Relaxed crystal structures

Sr3PbSe3S (Pm-3m), relaxed in r2SCAN+rVV10:
{"group": "Pm-3m", "cell": {"a": 6.164}, "sites": [["Pb", "1a", 0, 0, 0], ["Sr", "3c", 0, 0.5, 0.5], ["Se", "3d", 0.5, 0, 0], ["S", "1b", 0.5, 0.5, 0.5]]}

Ba3SnSe3S (R3m), relaxed in r2SCAN+rVV10:
{"group": "R3m", "cell": {"a": 9.278, "c": 10.919}, "sites": [["Sn", "3a", 0, 0, 0.055], ["Ba", "9b", 0.1657, -0.1657, 0.3753], ["Se", "9b", -0.1456, 0.1456, 0.1851], ["S", "3a", 0, 0, 0.5443]]}

Sr3SnSe2S2 (Cm), relaxed in r2SCAN+rVV10:
{"group": "Cm", "cell": {"a": 8.667, "b": 8.701, "c": 6.102, "beta": 90.55}, "sites": [["Sn", "2a", 0, 0, 0], ["Sr", "4b", 0.2264, 0.2483, 0.4906], ["Sr", "2a", 0.4757, 0, 0.9921], ["S", "4b", 0.2043, 0.2249, 0.9913], ["Se", "2a", 0.9768, 0, 0.4598], ["Se", "2a", 0.479, 0, 0.4926]]}

Sr3SnSe2S2 (P31), relaxed in r2SCAN+rVV10:
{"group": "P3_1", "cell": {"a": 8.679, "c": 10.542}, "sites": [["Sn", "3a", 0.6625, 0.6645, 0], ["Sr", "3a", 0.8297, 0.4951, 0.3185], ["Sr", "3a", 0.8238, 0.9983, 0.3152], ["Sr", "3a", 0.3375, 0.5064, 0.3117], ["S", "3a", 0.5145, 0.8174, 0.1325], ["S", "3a", 0.5156, 0.3657, 0.1366], ["Se", "3a", 0.9765, 0.8214, 0.1373], ["Se", "3a", 0.6663, 0.6658, 0.484]]}

Ca3GeSe2S2 (P31), relaxed in r2SCAN+rVV10:
{"group": "P3_1", "cell": {"a": 8.172, "c": 10.05}, "sites": [["Ge", "3a", 0.6622, 0.665, 0], ["Ca", "3a", 0.8292, 0.495, 0.3062], ["Ca", "3a", 0.823, 0.9978, 0.3028], ["Ca", "3a", 0.3376, 0.5069, 0.2994], ["S", "3a", 0.5137, 0.8176, 0.1224], ["S", "3a", 0.515, 0.3653, 0.1257], ["Se", "3a", 0.9793, 0.8228, 0.1271], ["Se", "3a", 0.666, 0.6653, 0.4721]]}

Ca3GeSe3S (P21), relaxed in r2SCAN+rVV10:
{"group": "P2_1", "cell": {"a": 8.257, "b": 8.299, "c": 5.825, "beta": 89.74}, "sites": [["Ge", "2a", 0.2555, 0.033, 0.0183], ["Ca", "2a", 0.2601, 0.4972, 0.0001], ["Ca", "2a", 0.4983, 0.2469, 0.4986], ["Ca", "2a", 0.0012, 0.2475, 0.4993], ["S", "2a", 0.4769, 0.2284, 0.002], ["Se", "2a", 0.0175, 0.2336, 0.0008], ["Se", "2a", 0.2513, -0.002, 0.4663], ["Se", "2a", 0.2519, 0.4993, 0.5]]}

Ca3GeSe3S (I-4), relaxed in r2SCAN+rVV10:
{"group": "I-4", "cell": {"a": 11.697, "c": 11.666}, "sites": [["Ge", "8g", 0.2671, 0.2616, 0.2605], ["Ca", "8g", -0.0011, 0.2497, 0.9945], ["Ca", "8g", 0.4989, 0.2501, 0.0052], ["Ca", "4e", 0, 0, 0.2498], ["Ca", "2c", 0, 0.5, 0.25], ["Ca", "2d", 0, 0.5, 0.75], ["S", "8g", 0.4769, 0.2502, 0.2505], ["Se", "8g", 0.2511, 0.4818, 0.2502], ["Se", "8g", 0.2516, 0.2493, 0.4826], ["Se", "2a", 0, 0, 0], ["Se", "2b", 0, 0, 0.5], ["Se", "4f", 0, 0.5, -0.002]]}

Ca3GeSe3S (R3m), relaxed in r2SCAN+rVV10:
{"group": "R3m", "cell": {"a": 8.23, "c": 10.13}, "sites": [["Ge", "3a", 0, 0, 0], ["Ca", "9b", 0.1664, -0.1664, 0.3041], ["Se", "9b", -0.1573, 0.1573, 0.1294], ["S", "3a", 0, 0, 0.4719]]}

Ca3GeSe3S (Pmn21), relaxed in r2SCAN+rVV10:
{"group": "Pmn2_1", "cell": {"a": 4.068, "b": 23.234, "c": 4.125}, "sites": [["Ca", "2a", 0, 0.0655, 0.0042], ["Se", "2a", 0, 0.9371, 0.0042], ["S", "2a", 0, 0.1886, 0.0041], ["Ca", "2a", 0, 0.8115, 0.0042], ["Ca", "2a", 0, 0.3118, 0], ["Se", "2a", 0, 0.6854, 0.0014], ["Se", "2a", 0, 0.4403, 0.9466], ["Ge", "2a", 0, 0.5598, 0.0299]]}

Ca3GeSe3S (R3m), relaxed in r2SCAN+rVV10:
{"group": "R3m", "cell": {"a": 4.088, "c": 40.213}, "sites": [["Ge", "3a", 0, 0, 0], ["Se", "3a", 0, 0, 0.3733], ["Ca", "3a", 0, 0, 0.7501], ["Se", "3a", 0, 0, 0.1265], ["Ca", "3a", 0, 0, 0.5029], ["S", "3a", 0, 0, 0.8764], ["Ca", "3a", 0, 0, 0.2498], ["Se", "3a", 0, 0, 0.6267]]}
